Relaxed crystal structures

Cd4Te6O13Cl6 (P-1), relaxed in r2SCAN+D4:
{"group": "P-1", "cell": {"a": 7.908, "b": 9.919, "c": 14.001, "alpha": 75.43, "beta": 74.33, "gamma": 90.21}, "sites": [["Cd", "2i", 0.0927, 0.1444, 0.0395], ["Cd", "2i", 0.106, 0.6558, 0.5382], ["Cd", "2i", 0.3912, 0.3443, 0.4632], ["Cd", "2i", 0.407, 0.8528, 0.9644], ["Te", "2i", 0.0479, 0.7698, 0.1836], ["Te", "2i", 0.2068, 0.4989, 0.8936], ["Te", "2i", 0.2188, 0.0585, 0.2595], ["Te", "2i", 0.2533, 0.942, 0.7416], ["Te", "2i", 0.3561, 0.4957, 0.1081], ["Te", "2i", 0.4859, 0.1797, 0.7894], ["Cl", "2i", 0.0204, 0.6956, 0.7154], ["Cl", "2i", 0.1048, 0.1764, 0.5378], ["Cl", "2i", 0.1821, 0.5378, 0.3862], ["Cl", "2i", 0.3221, 0.4614, 0.6168], ["Cl", "2i", 0.3923, 0.821, 0.464], ["Cl", "2i", 0.4722, 0.2815, 0.2924], ["O", "2i", 0.0013, 0.9743, 0.7751], ["O", "2i", 0.1005, 0.3244, 0.8943], ["O", "2i", 0.0981, 0.9066, 0.0599], ["O", "2i", 0.1448, 0.4425, 0.0386], ["O", "2i", 0.2053, 0.8273, 0.8747], ["O", "2i", 0.2445, 0.873, 0.2276], ["O", "2i", 0.2495, 0.1238, 0.7761], ["O", "2i", 0.2577, 0.6825, 0.1251], ["O", "2i", 0.2995, 0.1665, 0.1247], ["O", "2i", 0.4195, 0.1007, 0.9312], ["O", "2i", 0.4292, 0.4141, 0.8708], ["O", "2i", 0.4366, 0.6115, 0.967], ["O", "2i", 0.4908, 0.0065, 0.2366]]}

Te6O11Cl2 (P21), relaxed in r2SCAN+D4:
{"group": "P2_1", "cell": {"a": 9.062, "b": 4.924, "c": 14.626, "beta": 83.33}, "sites": [["Te", "2a", 0.9537, 0.539, 0.0963], ["Te", "2a", 0.3515, 0.4686, 0.9736], ["Te", "2a", 0.168, 0.526, 0.3661], ["Te", "2a", 0.2796, 0.0184, 0.1779], ["Te", "2a", 0.5851, 0.4794, 0.2467], ["Te", "2a", 0.8752, 0.971, 0.2962], ["O", "2a", 0.0705, 0.744, 0.0061], ["O", "2a", 0.7552, 0.6308, 0.0789], ["O", "2a", 0.4783, 0.7457, 0.0459], ["O", "2a", 0.2671, 0.3654, 0.0926], ["O", "2a", 0.3029, 0.7191, 0.2825], ["O", "2a", 0.1587, 0.2172, 0.2679], ["O", "2a", 0.9868, 0.6251, 0.325], ["O", "2a", 0.4721, 0.1255, 0.1971], ["O", "2a", 0.7021, 0.7584, 0.3102], ["O", "2a", 0.7533, 0.26, 0.2238], ["O", "2a", 0.9558, 0.9031, 0.1737], ["Cl", "2a", 0.1506, 0.9167, 0.4797], ["Cl", "2a", 0.5046, 0.3186, 0.3964]]}

TeO2 (P21/c), relaxed in r2SCAN+D4:
{"group": "P2_1/n", "cell": {"a": 8.617, "b": 4.731, "c": 17.887, "beta": 81.23}, "sites": [["Te", "4e", 0.349, 0.2002, 0.4369], ["Te", "4e", 0.4311, 0.7812, 0.2664], ["Te", "4e", 0.7048, 0.2844, 0.3401], ["Te", "4e", 0.0102, 0.6594, 0.414], ["O", "4e", 0.3221, 0.0725, 0.3357], ["O", "4e", 0.3863, 0.5665, 0.4051], ["O", "4e", 0.0811, 0.3157, 0.4527], ["O", "4e", 0.6271, 0.9152, 0.2853], ["O", "4e", 0.8938, 1.0806, 0.3292], ["O", "4e", 0.8003, 0.5428, 0.4147], ["O", "4e", 0.5808, 0.1165, 0.4275], ["O", "4e", 0.0944, 0.5677, 0.3087]]}

Cd3Te3O8Cl2 (P21212), relaxed in r2SCAN+D4:
{"group": "P2_12_12", "cell": {"a": 7.444, "b": 7.506, "c": 9.272}, "sites": [["Cd", "2a", 0, 0, 0.2379], ["Cd", "4c", 0.2437, 0.7468, 0.4989], ["Te", "2a", 0, 0, 0.7814], ["Te", "2b", 0, 0.5, 0.2472], ["Te", "2b", 0, 0.5, 0.7524], ["Cl", "4c", 0.1871, 0.8173, 0.0496], ["O", "4c", 0.013, 0.2839, 0.3594], ["O", "4c", 0.0221, 0.7629, 0.6856], ["O", "4c", 0.215, 0.4919, 0.6368], ["O", "4c", 0.2366, 0.021, 0.6822]]}

Te6O11Cl2 (P21), relaxed in r2SCAN:
{"group": "P2_1", "cell": {"a": 9.132, "b": 4.949, "c": 14.994, "beta": 82.61}, "sites": [["Te", "2a", 0.9524, 0.539, 0.0938], ["Te", "2a", 0.3531, 0.4646, 0.9753], ["Te", "2a", 0.1633, 0.5306, 0.3623], ["Te", "2a", 0.2767, 0.0216, 0.1778], ["Te", "2a", 0.5838, 0.4738, 0.2427], ["Te", "2a", 0.8711, 0.9663, 0.2918], ["O", "2a", 0.07, 0.7457, 0.0065], ["O", "2a", 0.7562, 0.6345, 0.0782], ["O", "2a", 0.48, 0.7379, 0.0452], ["O", "2a", 0.266, 0.3627, 0.0911], ["O", "2a", 0.2966, 0.7242, 0.2797], ["O", "2a", 0.1548, 0.2236, 0.2642], ["O", "2a", 0.981, 0.6283, 0.3262], ["O", "2a", 0.4682, 0.1274, 0.1951], ["O", "2a", 0.7007, 0.7515, 0.3042], ["O", "2a", 0.75, 0.2537, 0.2193], ["O", "2a", 0.9572, 0.8957, 0.1732], ["Cl", "2a", 0.1498, 0.913, 0.4746], ["Cl", "2a", 0.5019, 0.3177, 0.3895]]}
